Relaxed point defects in Ca3Si2O7 (P21/c)

Each is one defect in a periodic cell, named by the atoms that it adds and removes. Nearby atoms may have rearranged, and its site needn't be the most stable one. Unless it was free, the lattice is the bulk crystal's, which may come from another functional.

Na in place of one Ca atom (Ca23NaO56Si16, charge -1), relaxed in HSE06:
96
Lattice="5.2063 0 -9.1866 7.8582 -8.89 0.0058 -7.8582 -8.89 -0.0058" pbc="T T T"
Na 7.658 -12.819 -9.067
Ca 7.438 -3.929 -9.109
O 5.201 -14.857 -8.523
O 5.365 -5.892 -8.541
Si 4.578 -11.416 -8.385
O 8.299 -7.969 -8.378
Si 4.633 -2.533 -8.376
O 4.474 -9.802 -8.309
O 0.461 -8.013 -8.333
O 4.503 -0.928 -8.284
O 9.011 -5.343 -7.87
O 3.257 -3.197 -7.893
O 3.236 -12.056 -7.763
O 1.285 -5.418 -7.808
Ca 2.14 -9.736 -7.71
Ca 10.026 -9.705 -7.741
Ca 5.975 -8.231 -7.662
Ca -1.903 -8.204 -7.646
O 5.843 -11.938 -7.451
O 0.397 -11.216 -7.54
O 8.347 -11.154 -7.483
Si 0.77 -6.832 -7.281
Si 8.606 -6.799 -7.319
O 5.801 -3.086 -7.32
Si -0.807 -11.265 -6.465
Si 7.062 -11.254 -6.529
O 1.973 -7.567 -6.357
O 9.854 -7.503 -6.446
O -0.478 -6.759 -6.254
O 7.392 -6.756 -6.251
Ca 1.829 -3.781 -6.174
Ca 5.654 -14.131 -6.104
Ca 1.819 -12.676 -6.108
Ca 5.653 -5.277 -6.053
O -1.217 -9.809 -5.909
O 6.62 -9.809 -5.943
O -3.306 -7.635 -5.909
O 4.568 -7.627 -5.942
O 3.314 -14.25 -5.476
O 7.324 -12.435 -5.457
O 3.314 -5.379 -5.467
Si 3.182 -15.853 -5.404
O -0.497 -12.428 -5.401
Si 3.201 -6.986 -5.392
O 2.43 -10.341 -5.234
O 2.54 -1.456 -5.237
Ca 0.336 -8.41 -4.69
Ca 8.213 -8.363 -4.694
Ca -3.07 -9.421 -4.531
Ca 4.832 -9.403 -4.522
O 2.718 -16.332 -3.922
O 2.84 -7.462 -3.882
O -2.171 -5.355 -3.804
O 5.679 -5.346 -3.77
Si 2.015 -1.919 -3.771
O 1.857 -12.421 -3.675
Si 2.006 -10.817 -3.74
O 1.866 -3.525 -3.703
O 8.479 -10.145 -3.326
O -1.452 -7.982 -3.302
O 6.41 -7.964 -3.291
O 0.631 -10.148 -3.242
Ca -0.49 -3.611 -3.189
Ca -0.49 -12.492 -3.1
Ca 3.342 -13.994 -2.974
O -2.256 -10.999 -2.996
O 5.698 -10.952 -2.988
Ca 3.383 -5.101 -3.041
O -4.712 -10.263 -2.683
O 3.211 -10.292 -2.72
Si -1.855 -6.523 -2.749
Si 6.023 -6.511 -2.712
O -0.546 -14.703 -1.91
Si -3.419 -10.961 -1.873
Si 4.506 -10.975 -1.891
O -0.589 -5.821 -1.89
O -3.047 -6.593 -1.662
Ca 7.117 -9.546 -1.558
O 4.838 -6.557 -1.614
Ca -0.805 -9.551 -1.546
Ca 3.095 -8.062 -1.467
O 4.201 -12.455 -1.376
Ca -4.808 -8.037 -1.428
O -3.814 -12.419 -1.315
O 1.979 -5.706 -1.332
O 2 -14.616 -1.232
O 0.727 -16.854 -0.893
O 0.725 -7.969 -0.922
Si 0.593 -15.234 -0.802
O -3.093 -9.799 -0.812
O 4.806 -9.795 -0.833
Si 0.595 -6.363 -0.847
O -0.468 -11.895 -0.735
O -0.09 -2.971 -0.677
Ca -2.182 -13.811 -0.072
Ca -2.26 -4.97 -0.104

Na in place of one Ca atom (Ca23NaO56Si16, atomic moments summing to 0.8 μB), loosely relaxed in HSE06:
96
Lattice="5.2063 0 -9.1866 7.8582 -8.89 0.0058 -7.8582 -8.89 -0.0058" pbc="T T T"
Ca 7.411 -3.938 -9.11
Na 7.713 -12.635 -9.032
O 5.122 -14.909 -8.488
O 5.375 -5.89 -8.536
Si 4.593 -11.439 -8.384
O 0.449 -7.97 -8.39
O 8.317 -7.969 -8.374
Si 4.639 -2.521 -8.388
O 4.492 -9.825 -8.32
O 4.53 -0.91 -8.319
O 8.996 -5.339 -7.856
O 3.26 -3.174 -7.895
O 1.241 -5.391 -7.842
O 3.252 -12.064 -7.744
Ca 2.166 -9.749 -7.697
Ca 10.045 -9.682 -7.734
Ca 5.983 -8.245 -7.659
O 0.406 -11.206 -7.557
Ca -1.873 -8.231 -7.599
O 5.874 -11.954 -7.466
O 8.359 -11.112 -7.439
Si 0.763 -6.82 -7.305
Si 8.602 -6.8 -7.308
O 5.807 -3.07 -7.331
Si -0.792 -11.263 -6.478
Si 7.062 -11.253 -6.507
O 1.971 -7.56 -6.394
O 9.85 -7.492 -6.42
O -0.474 -6.771 -6.261
O 7.382 -6.769 -6.248
Ca 1.831 -3.766 -6.172
Ca 5.674 -14.13 -6.093
Ca 1.818 -12.686 -6.106
Ca 5.655 -5.28 -6.076
O 4.561 -7.637 -5.956
O -1.198 -9.809 -5.909
O 6.593 -9.818 -5.925
O -3.306 -7.654 -5.893
O 3.338 -14.251 -5.469
O 3.31 -5.381 -5.49
Si 3.188 -15.857 -5.388
O -0.485 -12.43 -5.417
O 7.321 -12.439 -5.443
Si 3.196 -6.988 -5.413
O 2.437 -10.374 -5.221
O 2.553 -1.446 -5.227
Ca 0.347 -8.4 -4.669
Ca 8.199 -8.385 -4.717
Ca -3.056 -9.454 -4.54
Ca 4.806 -9.407 -4.523
O 2.739 -16.303 -3.887
O 2.828 -7.467 -3.904
O -2.159 -5.37 -3.798
O 5.683 -5.339 -3.782
Si 2.021 -1.922 -3.77
Si 2.006 -10.832 -3.723
O 1.866 -3.527 -3.71
O 1.862 -12.442 -3.638
O 8.493 -10.139 -3.314
O -1.475 -8.002 -3.272
O 6.42 -7.966 -3.288
O 0.624 -10.167 -3.244
Ca -0.48 -3.617 -3.176
Ca 3.446 -13.959 -3.07
Ca -0.505 -12.48 -3.133
Ca 3.367 -5.11 -3.06
O -2.251 -11.017 -2.993
O 5.698 -10.956 -2.991
O -4.699 -10.287 -2.677
O 3.206 -10.298 -2.703
Si -1.871 -6.539 -2.73
Si 6.011 -6.513 -2.739
O -0.528 -14.705 -1.927
Si -3.408 -10.992 -1.871
Si 4.512 -10.974 -1.888
O -0.618 -5.845 -1.858
O -3.104 -6.576 -1.672
Ca 7.121 -9.556 -1.573
O 4.859 -6.555 -1.612
Ca -0.787 -9.571 -1.535
Ca -4.717 -8.186 -1.472
Ca 3.097 -8.065 -1.458
O 4.201 -12.461 -1.384
O -3.819 -12.443 -1.313
O 1.969 -5.712 -1.348
O 1.864 -14.424 -1.204
O 0.823 -16.812 -0.929
O 0.731 -7.98 -0.916
Si 0.465 -15.265 -0.754
O -3.085 -9.826 -0.809
O 4.817 -9.798 -0.829
Si 0.594 -6.375 -0.84
O -0.463 -11.944 -0.729
O -0.099 -2.98 -0.688
Ca -2.26 -13.775 -0.069
Ca -2.242 -4.961 -0.092

Na in place of one Ca atom (Ca23NaO56Si16, charge +1), loosely relaxed in HSE06:
96
Lattice="5.2063 0 -9.1866 7.8582 -8.89 0.0058 -7.8582 -8.89 -0.0058" pbc="T T T"
Ca 7.346 -3.888 -9.157
Na 8.071 -12.57 -8.926
O 4.716 -10.075 -8.559
O 5.351 -5.866 -8.53
O 4.683 -15.008 -8.405
O 0.494 -8.045 -8.392
O 8.306 -7.975 -8.386
Si 4.634 -2.479 -8.431
O 4.558 -0.859 -8.415
Si 4.742 -11.647 -8.307
O 3.296 -12.185 -7.93
O 1.295 -5.428 -7.87
O 3.247 -3.116 -7.929
O 8.842 -5.335 -7.808
Ca 2.178 -9.761 -7.727
Ca 10.048 -9.654 -7.728
Ca 6.005 -8.349 -7.666
O 0.431 -11.206 -7.594
Ca -1.911 -8.168 -7.62
O 8.356 -11.083 -7.363
Si 0.775 -6.849 -7.35
O 5.798 -3.022 -7.372
O 5.887 -12.09 -7.255
Si 8.535 -6.826 -7.285
Si -0.78 -11.249 -6.528
Si 7.102 -11.285 -6.387
O 1.931 -7.598 -6.391
O 9.823 -7.471 -6.423
O -0.503 -6.758 -6.354
Ca 1.832 -12.693 -6.156
O 7.316 -6.86 -6.231
Ca 5.633 -5.306 -6.15
Ca 1.883 -3.761 -6.136
Ca 5.667 -14.161 -6.024
O 4.506 -7.732 -6.041
O 6.574 -9.856 -5.863
O -1.177 -9.801 -5.935
O -3.332 -7.686 -5.837
O 3.348 -14.244 -5.482
O -0.488 -12.443 -5.489
O 3.305 -5.431 -5.525
Si 3.164 -15.849 -5.384
Si 3.182 -7.038 -5.45
O 7.433 -12.456 -5.341
O 2.478 -10.441 -5.293
O 2.573 -1.426 -5.228
Ca 0.349 -8.385 -4.714
Ca 8.234 -8.349 -4.664
Ca -3.008 -9.495 -4.547
Ca 4.815 -9.393 -4.496
O 2.657 -16.224 -3.881
O 2.817 -7.515 -3.939
O 5.635 -5.377 -3.862
Si 2.033 -10.86 -3.783
O -2.164 -5.353 -3.783
Si 2.082 -1.882 -3.75
O 1.841 -12.466 -3.694
O 1.903 -3.481 -3.676
Ca -0.495 -12.595 -3.279
O 0.686 -10.14 -3.279
O -1.476 -7.986 -3.291
O 6.434 -7.95 -3.265
O 8.617 -10.037 -3.203
Ca 3.447 -13.948 -3.113
Ca 3.319 -5.146 -3.094
Ca -0.43 -3.622 -3.094
O 5.786 -10.913 -2.966
O -2.102 -11.074 -2.882
O 3.26 -10.358 -2.777
Si 5.921 -6.512 -2.767
O -4.553 -10.268 -2.735
Si -1.891 -6.533 -2.728
O -0.765 -14.611 -1.869
Si 4.558 -10.993 -1.916
Si -3.344 -11.01 -1.848
O -0.647 -5.856 -1.837
O -3.139 -6.571 -1.691
O 4.699 -6.611 -1.722
Ca -0.761 -9.497 -1.628
Ca 7.117 -9.47 -1.591
Ca -4.717 -8.179 -1.473
Ca 3.033 -8.14 -1.488
O 4.278 -12.499 -1.444
O 1.929 -5.683 -1.359
O -3.825 -12.448 -1.316
O 1.048 -16.279 -0.929
O 0.717 -7.968 -0.888
O -3.022 -9.833 -0.798
O 4.779 -9.825 -0.829
Si 0.58 -6.364 -0.824
O -0.093 -2.976 -0.714
Si 0.233 -14.958 -0.618
O 1.067 -13.449 -0.639
O 0.041 -12.383 -0.636
Ca -2.523 -13.981 -0.06
Ca -2.172 -4.988 -0.08
